Relaxed structures: Zn0.4375Cd0.5625Se/Zn0.375Cd0.4375Mg0.1875S0.625Se0.375 on InP(001)

Each layer is strained to the substrate's lattice, and an alloy is one quasirandom cell.

Bulk Zn0.375Cd0.4375Mg0.1875S0.625Se0.375, strained in its (001) plane (7 Cd, 3 Mg, 10 S, 6 Se and 6 Zn atoms), relaxed in r2SCAN+rVV10:
32
Lattice="8.3226 0 0 0 8.3226 0 0 0 11.0352" pbc="T T T"
Cd 4.042 0.037 0.714
Mg 0.114 8.27 0.748
Cd 4.115 4.117 0.805
Mg 0.054 4.166 0.86
Se 6.278 0.118 2.089
S 2.031 0.001 2.248
S 6.28 4.032 2.17
S 2.052 4.16 2.313
Zn 2.061 2.048 3.473
Zn 6.256 2.106 3.511
Cd 6.206 6.216 3.502
Zn 2.116 6.278 3.459
S 0.015 2.036 4.725
S 4.143 1.984 4.66
S 4.02 6.344 4.798
Se 0.135 6.286 4.885
Zn 4.114 0.043 6.007
Zn 0.033 0.114 6.075
Mg 0.113 4.044 6.148
Cd 4.064 4.12 6.073
Se 6.221 0.009 7.332
Se 2.094 0.132 7.462
Se 6.28 4.179 7.472
S 2.048 4.042 7.605
Zn 2.122 2.123 8.922
Cd 2.054 6.228 8.922
Cd 6.208 2.053 8.997
Cd 6.273 6.297 9.025
S 4.015 2.104 10.282
Se 0.146 2.084 10.384
S 4.135 6.219 10.396
S 0.033 6.202 10.504

A superlattice of the two layers (24 Cd, 5 Mg, 16 S, 32 Se and 19 Zn atoms), relaxed in r2SCAN:
96
Lattice="8.3226 0 0 0 8.3226 0 0 0 34.3762" pbc="T T T"
Zn 0.027 0.126 0.647
Cd 4.105 0.064 0.578
Zn 0.03 4.056 0.701
Cd 4.08 4.107 0.682
Se 6.321 0.024 2.003
Se 1.977 0.14 2.141
Se 6.329 4.147 2.074
Se 1.945 4.033 2.233
Cd 2.021 6.28 3.629
Cd 6.304 6.275 3.626
Zn 2.02 2.049 3.671
Cd 6.278 2.057 3.677
Se 4.033 2.075 5.064
Se 0.109 1.961 5.204
Se 4.163 6.241 5.162
Se 8.321 6.361 5.319
Zn 0.035 0.034 6.734
Cd 4.113 0.031 6.737
Cd 0.037 4.125 6.705
Cd 4.105 4.124 6.728
Se 6.356 0.12 8.146
Se 6.249 4.051 8.258
Se 1.954 8.321 8.276
Se 2.055 4.164 8.386
Zn 2.029 2.052 9.667
Zn 6.319 2.052 9.656
Zn 2.019 6.27 9.676
Cd 6.316 6.28 9.668
Se 4.174 2.031 10.891
Se 4.052 6.274 11.021
Se 0.01 2.064 11.115
Se 0.124 6.253 11.239
Zn 0.033 4.123 12.518
Cd 4.127 4.108 12.502
Zn 0.041 0.035 12.557
Cd 4.12 0.041 12.609
Se 6.355 4.159 13.919
Se 1.968 4.038 14.027
Se 6.37 8.313 13.977
Se 1.951 0.108 14.106
Zn 2.006 2.108 15.534
Cd 2.016 6.202 15.538
Cd 6.339 2.095 15.558
Cd 6.334 6.215 15.568
Se 4.051 2.112 16.888
Se 0.145 2.116 17.12
Se 4.165 6.196 17.063
Se 0.024 6.186 17.268
Cd 4.071 0.054 18.525
Mg 0.118 0.031 18.587
Cd 4.128 4.083 18.65
Mg 0.05 4.103 18.74
Se 6.29 0.129 19.94
S 6.281 4.013 20.04
S 2.052 0.011 20.07
S 2.064 4.138 20.16
Zn 2.08 2.036 21.338
Cd 6.218 6.216 21.343
Zn 2.12 6.276 21.288
Zn 6.261 2.096 21.387
S 4.151 1.983 22.534
S 0.03 2.027 22.591
S 4.026 6.341 22.635
Se 0.146 6.274 22.727
Zn 4.121 0.031 23.863
Zn 0.043 0.096 23.935
Cd 4.065 4.128 23.94
Mg 0.109 4.04 24.004
Se 6.226 0 25.186
Se 2.104 0.121 25.318
Se 6.283 4.178 25.341
S 2.043 4.042 25.467
Zn 2.125 2.113 26.782
Cd 2.063 6.228 26.792
Cd 6.201 2.04 26.86
Cd 6.264 6.302 26.894
Se 0.144 2.07 28.236
S 4.012 2.084 28.158
S 4.133 6.239 28.283
S 0.032 6.24 28.359
Cd 4.03 0.042 29.678
Cd 4.101 4.116 29.701
Mg 0.035 4.183 29.692
Mg 0.114 8.287 29.676
Se 6.291 0.128 31.035
S 6.299 4.045 31.011
S 2.004 0.005 31.213
S 2 4.166 31.154
Zn 2.015 2.11 32.384
Zn 6.287 2.163 32.401
Zn 2.079 6.226 32.368
Cd 6.239 6.187 32.399
S 4.142 2.124 33.474
S 4.023 6.216 33.638
S 0 2.114 33.705
Se 0.125 6.232 33.857
